Relaxed structures from a DFT study of the asymmetric 54.0° grain boundary (-2 -11 8)/(-4 -1 2) (Σ63) in L12 Al3Sc

They can include metastable forms and reference structures, such as a clean host or a free molecule. Learned potentials proposed many of the starting structures, and made any amorphous part.

A form of the boundary (324 Al and 108 Sc atoms), relaxed in r2SCAN:
432
Lattice="15.2907 0 -0.0026 7.6453 15.0152 0.0057 -0.8108 2.4857 33.0796" pbc="T T T"
Al 0 0 0
Al 7.645 0 0
Al 6.007 10.293 0.11
Sc 13.64 10.301 0.199
Al 4.375 5.551 0.305
Al 12.022 5.563 0.28
Sc 10.383 0.845 0.388
Al 2.725 0.827 0.489
Al 8.72 11.126 0.613
Al 16.378 11.123 0.606
Al 7.104 6.389 0.718
Sc 14.75 6.396 0.777
Al 5.458 1.657 0.921
Al 13.119 1.671 0.866
Sc 19.113 11.965 1.002
Al 11.462 11.957 1.1
Al 9.83 7.227 1.154
Al 17.474 7.233 1.207
Al 8.19 2.49 1.31
Sc 15.842 2.503 1.363
Al 6.559 12.803 1.47
Al 14.183 12.78 1.537
Sc 4.913 8.065 1.599
Al 12.568 8.081 1.676
Al 3.274 3.33 1.824
Al 10.921 3.334 1.757
Al 16.921 13.631 1.919
Sc 9.276 13.632 1.979
Al 7.643 8.894 2.051
Al 15.281 8.908 2.121
Sc 6.004 4.163 2.234
Al 13.669 4.181 2.236
Al 19.671 14.469 2.333
Sc 10.362 9.723 2.536
Al 18.029 9.735 2.531
Al 12.004 14.429 2.469
Al 8.74 4.993 2.602
Al 16.375 5.001 2.729
Sc 7.086 0.255 2.851
Al 14.764 0.3 2.864
Al 5.501 10.58 2.894
Sc 11.472 5.85 3.081
Al 3.829 5.853 3.147
Al 13.096 10.564 3.083
Al 9.832 1.11 3.227
Al 2.169 1.106 3.365
Al 6.525 6.684 3.535
Al 8.209 11.41 3.478
Sc 15.836 11.385 3.451
Al 14.2 6.691 3.591
Sc 12.579 1.963 3.683
Al 4.898 1.916 3.759
Al 18.565 12.264 3.797
Al 9.265 7.491 3.946
Sc 16.921 7.51 4.019
Al 10.934 12.2 3.968
Al 7.642 2.735 4.145
Al 15.292 2.803 4.233
Sc 21.321 13.094 4.3
Al 13.648 13.009 4.443
Al 4.369 8.345 4.484
Al 12.009 8.357 4.507
Al 10.392 3.624 4.559
Sc 2.742 3.635 4.664
Al 16.349 13.886 4.769
Sc 7.114 9.158 4.884
Al 8.71 13.897 4.857
Al 5.454 4.437 5.041
Al 13.132 4.49 5.045
Al 14.748 9.188 5.03
Al 19.128 14.761 5.113
Sc 8.159 5.226 5.346
Al 9.832 9.971 5.336
Al 17.528 9.953 5.401
Sc 11.44 14.697 5.354
Al 20.192 10.844 5.497
Al 15.85 5.292 5.573
Al 6.562 0.521 5.736
Al 14.182 0.603 5.735
Al 10.874 6.135 5.887
Al 3.34 6.197 6.025
Sc 9.322 1.4 6.065
Al 1.544 1.501 6.217
Sc 12.559 10.732 6.17
Al 12.038 2.311 6.437
Al 5.937 7.006 6.446
Sc 13.65 6.954 6.409
Al 15.347 11.599 6.412
Al 4.395 2.235 6.583
Al 7.488 11.507 6.557
Sc 18.01 12.556 6.569
Al 8.716 7.627 6.724
Al 10.194 12.373 6.713
Al 16.51 7.718 6.861
Al 7.154 2.978 7.037
Sc 14.642 3.228 7.242
Al 20.755 13.187 7.163
Al 13.393 13.295 7.223
Al 9.785 3.995 7.426
Al 2.142 4.082 7.584
Al 12.318 4.947 7.744
Sc 8.109 14.199 7.709
Al 15.921 14.232 7.695
Al 18.727 15.141 7.834
Sc 5.01 4.702 7.861
Al 19.66 10.594 7.938
Al 7.693 5.477 8
Al 10.747 15.3 8.02
Al 6.63 9.067 8.093
Sc 9.43 9.909 8.1
Al 17.094 9.976 8.109
Al 14.434 8.994 8.274
Al 11.686 7.957 8.572
Sc 6.006 0.796 8.707
Sc 3.899 7.844 8.779
Al 8.828 1.814 9.101
Sc 11.564 2.689 9.114
Sc 11.504 12.944 9.146
Al 1.185 1.954 9.232
Al 3.78 2.661 9.184
Al 19.149 12.903 9.214
Al 16.512 6.984 9.396
Al 8.943 7.285 9.377
Al 16.563 12.202 9.383
Al 13.864 1.099 9.636
Al 13.813 11.34 9.603
Al 8.931 12.127 9.618
Sc 13.786 6.296 9.778
Al 6.138 6.414 9.845
Sc 6.233 11.378 9.864
Al 3.328 5.34 10.188
Al 11.077 5.361 10.195
Al 11.13 10.424 10.28
Al 18.701 10.412 10.395
Al 18.623 15.355 10.448
Al 15.982 4.491 10.46
Sc 8.314 4.595 10.62
Al 15.926 14.584 10.642
Al 11.156 15.39 10.568
Al 8.333 9.632 10.725
Sc 15.95 9.652 10.752
Sc 8.381 14.561 10.848
Al 5.577 3.67 11.041
Al 13.342 3.71 11.048
Al 5.596 8.778 11.121
Al 13.265 8.788 11.098
Al 13.3 13.819 11.167
Al 20.908 13.804 11.215
Sc 10.57 7.919 11.54
Al 10.465 2.908 11.62
Al 18.165 7.898 11.553
Sc 2.806 2.89 11.76
Al 10.529 12.905 11.752
Sc 18.158 12.912 11.778
Al 7.717 2.031 11.88
Al 15.415 2.067 12.038
Al 7.794 7.107 12.031
Al 15.406 7.095 12.019
Al 15.413 12.132 12.04
Al 7.773 12.106 12.16
Al 5.102 1.277 12.54
Sc 12.707 1.271 12.494
Sc 5.055 6.247 12.508
Al 12.71 6.239 12.451
Sc 12.728 11.266 12.505
Al 5.073 11.263 12.559
Al 2.308 5.429 12.901
Al 9.958 5.433 12.909
Al 9.984 10.416 12.97
Al 17.599 10.418 12.994
Al 17.584 15.44 12.99
Al 9.953 15.43 13.061
Al 7.243 4.591 13.351
Sc 14.893 4.579 13.354
Sc 7.239 9.589 13.412
Al 14.87 9.592 13.396
Sc 14.893 14.593 13.436
Al 7.232 14.604 13.466
Al 4.514 3.751 13.846
Al 12.151 3.766 13.804
Al 4.508 8.759 13.828
Al 12.165 8.754 13.825
Al 12.17 13.775 13.878
Al 19.819 13.778 13.898
Al 1.761 2.928 14.329
Sc 9.405 2.928 14.265
Al 9.437 7.93 14.275
Sc 17.066 7.923 14.271
Sc 9.428 12.932 14.367
Al 17.051 12.937 14.356
Al 6.688 2.086 14.723
Al 14.328 2.089 14.739
Al 6.698 7.089 14.727
Al 14.335 7.091 14.715
Al 6.693 12.089 14.794
Al 14.336 12.092 14.768
Sc 3.956 1.259 15.236
Al 11.608 1.261 15.182
Al 3.961 6.26 15.177
Sc 11.604 6.26 15.169
Al 11.616 11.256 15.215
Sc 19.249 11.257 15.214
Al 8.874 5.432 15.605
Al 16.521 5.432 15.613
Al 16.511 15.439 15.647
Al 8.885 10.419 15.664
Al 16.516 10.42 15.666
Al 8.871 15.425 15.693
Al 13.788 4.59 16.046
Sc 6.153 4.584 16.055
Al 6.147 9.587 16.103
Sc 13.787 9.591 16.1
Al 13.785 14.591 16.111
Sc 21.436 14.591 16.12
Al 3.419 3.757 16.536
Al 11.056 3.76 16.494
Al 11.06 8.758 16.539
Al 18.705 8.758 16.537
Al 18.701 13.759 16.543
Al 11.064 13.756 16.584
Sc 0.684 2.925 16.958
Al 8.334 2.925 16.967
Sc 8.332 7.926 16.978
Al 15.973 7.929 16.975
Al 8.331 12.927 17.032
Sc 15.967 12.932 17.023
Al 5.609 2.078 17.431
Al 13.248 2.091 17.385
Al 5.603 7.096 17.413
Al 13.234 7.097 17.415
Al 5.599 12.084 17.466
Al 13.246 12.084 17.473
Sc 18.163 16.257 17.842
Sc 2.871 6.259 17.864
Al 10.504 6.261 17.863
Sc 10.516 11.256 17.909
Al 18.158 11.256 17.901
Al 10.512 16.255 17.896
Al 7.784 5.424 18.311
Al 15.427 5.427 18.285
Al 7.792 15.427 18.339
Al 7.785 10.425 18.363
Al 15.422 10.427 18.351
Al 15.432 15.43 18.355
Al 5.069 4.579 18.722
Sc 12.692 4.584 18.711
Al 20.359 14.588 18.749
Sc 5.053 9.593 18.807
Al 12.683 9.586 18.803
Sc 12.715 14.588 18.813
Al 2.3 3.738 19.18
Al 9.95 3.741 19.2
Al 17.606 13.765 19.232
Al 9.954 8.763 19.253
Al 17.612 8.757 19.25
Al 9.969 13.75 19.274
Sc 7.226 2.923 19.642
Al 14.887 2.912 19.612
Al 7.25 7.924 19.683
Sc 14.881 7.927 19.666
Sc 7.227 12.938 19.725
Al 14.877 12.925 19.727
Al 12.166 2.087 20.017
Al 4.535 2.077 20.088
Al 4.521 7.098 20.085
Al 12.135 7.1 20.108
Al 12.162 12.083 20.169
Al 19.811 12.087 20.177
Al 17.047 6.253 20.519
Al 17.018 16.239 20.539
Sc 9.392 6.25 20.573
Al 9.41 11.278 20.627
Sc 17.064 11.269 20.57
Sc 9.413 16.245 20.584
Al 14.346 5.411 20.919
Al 6.706 5.384 21.038
Al 14.326 10.409 21.048
Al 6.705 15.449 21.041
Al 6.713 10.421 21.06
Al 14.403 15.485 21.199
Sc 3.961 4.605 21.301
Al 11.591 4.611 21.326
Sc 19.314 14.627 21.318
Al 3.955 9.618 21.525
Sc 11.55 9.598 21.538
Al 11.654 14.608 21.458
Al 1.212 3.712 21.863
Al 8.82 3.697 21.911
Al 8.854 8.729 21.981
Al 16.523 8.738 21.957
Al 8.778 13.806 22.03
Al 16.542 13.846 22.037
Sc 13.738 2.956 22.23
Sc 6.17 7.864 22.326
Al 6.194 2.932 22.436
Al 13.787 7.885 22.353
Al 10.963 2.126 22.51
Sc 13.806 12.922 22.458
Al 3.497 2.161 22.63
Al 6.138 13.025 22.619
Al 3.419 7.105 22.684
Al 10.989 7.092 22.798
Al 11.042 12.156 22.883
Al 18.792 12.177 22.89
Sc 15.886 6.138 23.214
Al 15.981 11.102 23.233
Sc 8.333 11.221 23.3
Al 8.255 16.417 23.442
Al 13.189 5.39 23.46
Al 8.307 6.176 23.475
Al 5.557 5.314 23.695
Al 13.177 10.231 23.702
Al 5.608 10.532 23.683
Al 20.935 15.562 23.846
Al 2.971 4.614 23.864
Sc 10.616 4.572 23.933
Al 18.34 14.855 23.894
Sc 10.555 14.827 23.964
Al 13.292 15.702 23.977
Sc 18.221 9.672 24.299
Sc 16.114 16.721 24.371
Al 10.433 9.559 24.506
Al 7.686 8.522 24.804
Al 5.026 7.54 24.969
Sc 12.689 7.607 24.978
Al 15.489 8.449 24.985
Al 11.373 2.216 25.058
Al 2.46 6.922 25.14
Al 14.426 12.039 25.078
Al 3.392 2.375 25.244
Sc 17.11 12.815 25.217
Al 9.802 12.569 25.334
Al 6.199 3.284 25.383
Sc 14.011 3.317 25.37
Al 19.977 13.434 25.495
Al 12.335 13.521 25.652
Sc 7.478 14.288 25.836
Al 8.727 4.221 25.855
Al 1.365 4.329 25.915
Al 14.965 14.538 26.041
Al 5.609 9.799 26.217
Al 11.926 5.143 26.365
Al 13.403 9.889 26.354
Sc 4.11 4.96 26.509
Al 14.632 6.009 26.521
Al 17.725 15.282 26.496
Al 16.182 10.51 26.633
Al 10.081 15.205 26.641
Al 6.773 5.917 26.666
Sc 8.469 10.562 26.669
Sc 9.561 6.784 26.908
Al 20.575 16.015 26.862
Sc 12.798 16.116 27.013
Al 18.78 11.319 27.053
Al 11.246 11.381 27.191
Al 7.938 16.913 27.343
Al 15.558 16.995 27.342
Al 6.27 12.224 27.506
Al 1.928 6.672 27.581
Sc 10.679 2.819 27.725
Al 12.287 7.545 27.743
Al 4.592 7.563 27.677
Sc 13.961 12.29 27.732
Al 2.992 2.756 27.965
Al 7.371 8.328 28.048
Al 8.988 13.027 28.034
Al 16.665 13.08 28.037
Al 13.409 3.619 28.221
Sc 15.006 8.358 28.194
Al 5.771 3.63 28.309
Sc 19.377 13.881 28.414
Al 11.727 13.892 28.52
Al 8.472 4.508 28.635
Al 10.111 9.159 28.571
Al 17.75 9.171 28.594
Sc 0.798 4.422 28.778
Al 6.828 14.714 28.845
Al 14.478 14.781 28.934
Al 11.186 5.316 29.11
Sc 5.199 10.007 29.059
Al 12.854 10.025 29.132
Al 3.555 5.252 29.281
Al 17.221 15.6 29.319
Sc 9.541 15.553 29.395
Al 7.92 10.825 29.487
Al 15.594 10.832 29.543
Sc 6.284 6.132 29.627
Al 13.911 6.106 29.6
Al 19.951 16.41 29.713
Al 18.291 11.664 29.931
Al 12.288 16.406 29.851
Al 9.024 6.952 29.995
Sc 10.647 11.666 29.997
Al 16.619 6.936 30.184
Al 7.355 17.216 30.214
Sc 15.033 17.261 30.227
Al 5.745 12.515 30.349
Al 4.091 7.781 30.547
Sc 11.758 7.793 30.542
Al 13.379 12.523 30.476
Al 10.115 3.087 30.609
Al 2.449 3.047 30.745
Al 8.451 13.336 30.842
Sc 16.116 13.353 30.844
Al 6.839 8.608 30.958
Al 14.477 8.622 31.028
Sc 12.843 3.884 31.1
Al 5.198 3.885 31.159
Al 11.198 14.183 31.321
Al 18.845 14.186 31.254
Al 9.551 9.436 31.402
Al 7.936 4.736 31.541
Sc 17.207 9.452 31.48
Al 15.561 4.714 31.609
Sc 6.277 15.013 31.715
Al 13.93 15.026 31.769
Al 4.646 10.283 31.871
Al 12.29 10.289 31.924
Al 10.658 5.559 31.978
Sc 3.007 5.551 32.076
Al 9 15.845 32.212
Al 16.662 15.859 32.158
Sc 7.37 11.12 32.302
Al 15.016 11.128 32.36
Al 5.742 6.393 32.473
Al 13.4 6.39 32.465
Al 19.395 16.689 32.59
Sc 11.737 16.672 32.691
Al 10.098 11.953 32.799
Al 17.745 11.965 32.773
Sc 8.479 7.215 32.879
Al 16.113 7.223 32.968

A form of the boundary (330 Al and 110 Sc atoms), relaxed in r2SCAN:
440
Lattice="15.2907 0 0.0005 7.6453 15.0152 0.0089 0.1753 -1.1722 33.6334" pbc="T T T"
Sc 2.187 2.797 0.084
Al 9.832 2.783 0.134
Al 8.189 13.064 0.32
Al 15.834 13.062 0.319
Sc 6.552 8.342 0.479
Al 14.199 8.339 0.455
Al 4.922 3.625 0.551
Al 12.562 3.618 0.575
Sc 10.921 13.909 0.729
Al 18.567 13.892 0.779
Al 9.281 9.167 0.921
Al 16.917 9.172 0.925
Sc 7.649 4.464 1.028
Al 15.29 4.46 1.004
Al 13.658 14.739 1.179
Al 21.296 14.727 1.21
Al 2.729 5.293 1.44
Sc 12.014 10.001 1.355
Al 19.665 10.004 1.402
Al 10.382 5.289 1.469
Al 1.089 0.554 1.613
Sc 8.745 0.554 1.635
Al 7.096 10.826 1.847
Al 14.741 10.838 1.813
Al 5.465 6.139 1.942
Sc 13.106 6.123 1.912
Al 3.821 1.4 2.041
Al 11.474 1.381 2.079
Al 9.831 11.669 2.26
Sc 17.468 11.672 2.278
Al 8.178 6.966 2.406
Al 15.826 6.954 2.371
Al 6.567 2.241 2.503
Sc 14.197 2.233 2.512
Al 12.569 12.509 2.675
Al 10.927 7.782 2.833
Sc 18.557 7.78 2.833
Al 20.201 12.477 2.761
Al 1.642 3.066 2.889
Al 9.297 3.061 2.945
Sc 7.641 13.323 3.161
Al 15.297 13.347 3.162
Al 13.651 8.61 3.312
Sc 4.371 3.915 3.353
Al 12.028 3.915 3.428
Al 6.001 8.622 3.368
Al 10.376 14.181 3.537
Al 18.011 14.162 3.619
Al 7.099 4.749 3.846
Al 14.717 4.758 3.837
Sc 8.747 9.433 3.77
Al 16.382 9.448 3.784
Sc 5.468 0.017 3.983
Al 13.101 -0.031 4.029
Al 17.461 5.562 4.248
Al 11.472 10.277 4.184
Sc 9.828 5.567 4.275
Al 19.129 10.259 4.26
Al 0.533 0.806 4.437
Al 8.186 0.845 4.46
Al 6.557 11.066 4.747
Sc 14.195 11.097 4.65
Al 3.29 1.698 4.84
Al 4.913 6.419 4.781
Al 12.558 6.409 4.808
Sc 10.942 1.673 4.877
Al 9.263 11.936 5.101
Al 16.894 11.934 5.138
Al 6.018 2.55 5.302
Al 13.652 2.501 5.321
Sc 15.293 7.226 5.253
Al 7.658 7.256 5.317
Al 12.014 12.804 5.441
Sc 16.361 3.302 5.636
Al 18.02 8.043 5.634
Sc 19.639 12.757 5.64
Al 8.75 3.328 5.713
Al 10.455 8.014 5.716
Al 7.112 13.601 6.03
Al 14.709 13.651 5.997
Al 3.812 4.194 6.175
Al 13.088 8.807 6.228
Al 11.514 4.221 6.281
Sc 9.853 14.504 6.346
Al 17.397 14.535 6.407
Sc 5.447 8.795 6.458
Al 4.913 0.396 6.733
Sc 6.559 5.042 6.655
Al 14.146 5.042 6.726
Al 8.235 9.67 6.724
Al 12.615 0.306 6.84
Al 15.723 9.634 6.831
Al 16.964 5.705 7.021
Al 18.409 10.462 7.002
Sc 10.93 10.594 6.959
Al 9.429 5.8 7.09
Al 15.349 1.069 7.329
Sc 7.555 1.157 7.386
Al 6.279 11.366 7.534
Al 13.649 11.354 7.485
Al 10.406 1.957 7.683
Al 2.703 2.095 7.693
Al 8.81 12.335 7.975
Sc 16.313 12.313 7.98
Al 5.304 3.036 8.059
Al 11.578 13.286 8.133
Sc 13.202 2.787 8.16
Al 8.386 3.604 8.336
Al 15.895 3.562 8.286
Al 18.929 13.427 8.288
Al 9.92 8.046 8.403
Sc 17.633 8.029 8.388
Al 14.905 7.059 8.453
Al 7.298 7.132 8.566
Sc 12.103 6.033 8.937
Al 4.561 6.096 8.855
Sc 21.825 13.909 8.987
Al 1.703 -0.051 9.385
Sc 4.439 0.826 9.418
Sc 19.652 11.084 9.439
Al 9.357 0.095 9.535
Al 11.961 0.773 9.468
Al 12.01 11.113 9.512
Al 17.092 5.418 9.669
Al 9.419 10.329 9.67
Al 9.395 5.438 9.791
Al 6.665 9.499 9.89
Sc 14.34 9.534 9.934
Al 17.071 10.268 9.885
Al 14.387 14.261 9.914
Al 14.31 4.572 10.085
Sc 6.612 4.497 10.195
Al 11.445 3.541 10.408
Al 3.936 3.507 10.464
Al 11.551 8.599 10.504
Al 19.267 8.587 10.589
Al 11.484 13.501 10.736
Al 19.297 13.539 10.848
Al 8.834 2.725 10.894
Sc 16.47 2.745 10.914
Al 8.783 12.731 10.922
Al 16.47 7.797 10.976
Sc 8.783 7.852 11.07
Sc 16.536 12.71 11.129
Al 13.725 1.842 11.315
Al 13.735 6.969 11.294
Al 6.156 1.887 11.398
Al 6.111 6.986 11.421
Al 13.777 11.94 11.479
Al 21.446 11.983 11.454
Sc 3.432 6.076 11.823
Al 11.046 6.108 11.837
Al 3.329 1.073 11.914
Sc 10.944 1.077 12.017
Al 18.666 11.06 12.033
Sc 11.011 11.065 12.056
Al 0.57 0.191 12.156
Al 8.27 0.235 12.317
Al 15.944 5.27 12.292
Al 8.268 10.308 12.349
Al 8.267 5.302 12.369
Al 15.899 10.254 12.392
Al 5.542 4.409 12.793
Sc 13.207 4.433 12.754
Sc 5.58 9.447 12.801
Al 13.22 9.424 12.777
Sc 13.213 14.446 12.772
Al 20.886 14.466 12.813
Al 2.811 3.599 13.201
Al 10.466 3.628 13.177
Al 18.118 8.581 13.246
Al 10.475 8.584 13.254
Al 10.441 13.599 13.271
Al 18.095 13.605 13.336
Al 15.381 2.755 13.623
Sc 7.746 2.766 13.651
Sc 15.368 7.746 13.651
Al 7.724 7.778 13.71
Sc 7.746 12.766 13.721
Al 15.379 12.767 13.738
Al 5.004 1.929 14.107
Al 12.652 1.932 14.111
Al 5.013 6.931 14.126
Al 12.654 6.934 14.095
Al 12.677 11.938 14.163
Al 20.31 11.951 14.157
Sc 2.254 1.088 14.547
Al 17.573 6.1 14.549
Al 9.903 1.104 14.603
Sc 9.928 6.11 14.57
Al 9.909 11.106 14.637
Sc 17.567 11.104 14.635
Al 7.183 0.258 15.022
Al 14.827 0.258 14.999
Al 7.189 5.269 15.024
Al 14.834 5.259 14.988
Al 14.831 10.252 15.041
Al 7.187 10.271 15.059
Sc 4.452 4.433 15.469
Al 12.105 4.435 15.451
Sc 12.103 9.426 15.473
Al 19.758 9.432 15.495
Al 12.109 14.444 15.462
Sc 19.741 14.452 15.512
Al 9.377 3.614 15.906
Al 17.015 3.599 15.875
Al 17.018 8.589 15.92
Al 9.364 13.605 15.929
Al 9.372 8.599 15.956
Al 17.012 13.598 15.969
Al 6.641 2.766 16.34
Sc 14.292 2.756 16.324
Sc 6.642 7.769 16.395
Al 14.285 7.755 16.358
Sc 14.285 12.756 16.391
Al 21.927 12.765 16.39
Al 3.909 1.927 16.777
Al 11.557 1.94 16.812
Al 11.556 6.931 16.817
Al 19.202 6.931 16.818
Al 11.555 11.922 16.822
Al 19.203 11.935 16.857
Al 1.185 1.098 17.244
Sc 8.827 1.106 17.243
Sc 16.47 6.094 17.239
Al 8.828 6.107 17.276
Sc 8.821 11.107 17.31
Al 16.471 11.097 17.294
Al 6.101 0.264 17.665
Al 13.748 0.257 17.705
Al 6.094 5.273 17.714
Al 13.74 5.263 17.678
Al 13.735 10.248 17.728
Al 6.097 10.263 17.759
Sc 3.371 -0.589 18.122
Al 3.354 4.43 18.139
Al 11.003 -0.581 18.172
Sc 11.01 4.437 18.161
Al 11.007 9.428 18.183
Sc 18.66 9.429 18.165
Al 8.281 3.61 18.593
Al 15.926 3.592 18.575
Al 8.278 8.603 18.646
Al 15.923 8.593 18.61
Al 8.285 13.604 18.635
Al 15.929 13.604 18.612
Sc 5.545 2.758 18.999
Al 13.204 2.757 18.997
Al 13.21 12.758 19.031
Al 5.539 7.762 19.085
Sc 13.184 7.752 19.064
Sc 20.859 12.774 19.087
Al 2.803 1.911 19.477
Al 10.435 1.924 19.471
Al 10.458 6.929 19.539
Al 18.1 6.932 19.508
Al 10.46 11.931 19.523
Al 18.109 11.933 19.527
Al 7.733 1.095 19.896
Sc 15.366 1.096 19.913
Al 15.388 6.084 19.924
Sc 7.745 6.116 19.983
Al 7.731 11.108 20.011
Sc 15.367 11.096 19.983
Al 5.018 0.258 20.298
Al 12.671 0.263 20.363
Al 4.994 5.281 20.388
Al 12.638 5.279 20.38
Al 20.302 10.263 20.433
Al 12.646 10.234 20.457
Al 2.226 -0.604 20.821
Sc 17.532 4.416 20.833
Al 17.571 9.453 20.841
Sc 9.899 -0.584 20.862
Al 9.892 4.438 20.857
Sc 9.905 9.429 20.88
Al 7.213 3.608 21.242
Al 14.844 3.554 21.285
Al 7.168 8.592 21.342
Al 14.845 8.56 21.265
Al 14.842 13.627 21.317
Al 22.543 13.671 21.478
Al 4.446 2.802 21.601
Sc 12.101 2.798 21.578
Sc 12.169 12.785 21.617
Al 19.783 12.79 21.72
Al 12.067 7.754 21.797
Sc 19.68 7.786 21.811
Al 1.667 1.88 22.18
Al 9.336 1.923 22.155
Al 17.002 6.876 22.213
Al 16.956 11.975 22.236
Al 9.377 6.893 22.34
Al 9.388 12.021 22.319
Sc 6.576 1.152 22.505
Sc 14.33 6.011 22.564
Al 14.33 1.131 22.712
Al 6.642 6.066 22.658
Sc 6.642 11.117 22.72
Al 14.278 11.137 22.74
Al 3.816 0.323 22.786
Al 11.628 0.362 22.898
Al 3.845 5.276 23.045
Al 11.561 5.263 23.13
Al 11.667 10.321 23.226
Al 19.177 10.355 23.17
Sc 16.501 9.365 23.439
Al 8.802 9.29 23.549
Al 8.725 -0.398 23.72
Al 6.041 3.594 23.749
Sc 8.772 4.328 23.7
Al 16.447 4.364 23.744
Al 13.718 8.424 23.843
Al 13.694 3.533 23.964
Al 6.021 8.444 23.965
Al 11.102 2.749 24.122
Al 13.756 13.767 24.099
Sc 3.46 2.778 24.195
Sc 18.674 13.036 24.216
Al 11.152 13.09 24.166
Al 21.41 13.914 24.249
Sc 1.288 -0.047 24.647
Sc 11.01 7.829 24.697
Al 18.552 7.766 24.779
Al 15.815 6.73 25.068
Sc 5.48 5.833 25.246
Al 13.192 5.817 25.231
Al 8.208 6.804 25.181
Al 4.183 0.435 25.346
Al 7.217 10.3 25.348
Al 14.727 10.258 25.298
Al 11.534 0.576 25.501
Sc 9.91 11.075 25.474
Al 17.808 10.826 25.575
Sc 6.799 1.549 25.654
Al 14.303 1.527 25.659
Al 20.409 11.767 25.941
Al 12.707 11.905 25.951
Al 9.464 2.508 26.149
Al 16.833 2.496 26.1
Sc 15.557 12.706 26.248
Al 7.764 12.793 26.305
Al 13.683 8.062 26.544
Al 4.704 3.4 26.632
Al 6.149 8.158 26.613
Sc 12.183 3.269 26.675
Al 7.389 4.229 26.803
Al 10.497 13.556 26.794
Al 14.877 4.192 26.91
Al 8.966 8.82 26.908
Al 18.2 13.466 26.901
Sc 16.554 8.82 26.979
Al 5.715 -0.673 27.227
Sc 17.665 5.067 27.176
Sc 13.259 -0.642 27.288
Al 10.024 5.056 27.406
Al 11.598 9.641 27.353
Al 19.3 9.668 27.459
Al 8.403 0.211 27.637
Al 16.001 0.261 27.604
Al 12.658 5.848 27.918
Al 14.363 10.534 27.921
Sc 3.474 1.105 27.994
Al 5.092 5.82 28
Sc 6.752 10.56 27.998
Al 11.098 1.058 28.193
Al 15.455 6.606 28.317
Al 17.094 11.312 28.332
Al 9.461 11.361 28.313
Sc 7.819 6.636 28.381
Al 6.218 1.928 28.496
Al 13.849 1.926 28.533
Al 10.555 7.453 28.826
Sc 12.17 12.189 28.757
Al 19.822 12.164 28.794
Al 16.555 2.796 28.887
Al 18.199 7.443 28.853
Sc 8.918 2.766 28.984
Al 14.926 13.017 29.174
Al 22.58 13.056 29.197
Al 3.983 3.603 29.374
Al 5.651 8.3 29.387
Sc 13.284 8.295 29.359
Al 11.64 3.585 29.45
Al 10.011 13.893 29.605
Sc 17.644 13.845 29.651
Al 6.73 4.414 29.85
Al 8.395 9.105 29.797
Al 16.014 9.113 29.788
Sc 14.366 4.429 29.864
Al 5.101 -0.3 30.015
Al 12.736 -0.318 30.097
Al 11.084 9.947 30.206
Al 17.111 5.24 30.266
Al 9.461 5.253 30.322
Sc 18.742 9.947 30.281
Al 7.816 0.515 30.472
Sc 15.471 0.539 30.473
Al 13.816 10.801 30.689
Al 21.471 10.797 30.745
Sc 4.556 6.082 30.801
Al 12.185 6.08 30.801
Al 2.912 1.385 30.873
Al 10.543 1.353 30.959
Sc 8.916 11.63 31.122
Al 16.545 11.621 31.131
Al 14.934 6.896 31.228
Al 7.286 6.908 31.263
Sc 5.645 2.19 31.356
Al 13.282 2.193 31.374
Al 11.638 12.482 31.555
Al 19.291 12.462 31.593
Sc 10.007 7.739 31.722
Al 17.648 7.724 31.693
Al 8.371 3.025 31.821
Al 16.017 3.036 31.787
Sc 14.368 13.308 31.999
Al 22.023 13.308 32.021
Al 3.448 3.858 32.232
Al 12.73 8.573 32.165
Al 20.384 8.569 32.194
Sc 11.099 3.861 32.279
Al 1.817 -0.865 32.424
Al 9.454 -0.876 32.455
Al 7.822 9.403 32.63
Sc 15.464 9.399 32.606
Al 6.195 4.69 32.709
Al 13.831 4.695 32.713
Al 4.545 -0.03 32.855
Sc 12.191 -0.047 32.905
Al 10.55 10.244 33.059
Al 18.191 10.237 33.083
Al 8.913 5.523 33.179
Sc 16.56 5.521 33.155
Al 7.279 0.801 33.315
Al 14.924 0.798 33.314
Al 13.281 11.08 33.5
Al 3.998 6.335 33.633
Al 11.643 6.335 33.633
Sc 20.925 11.065 33.55
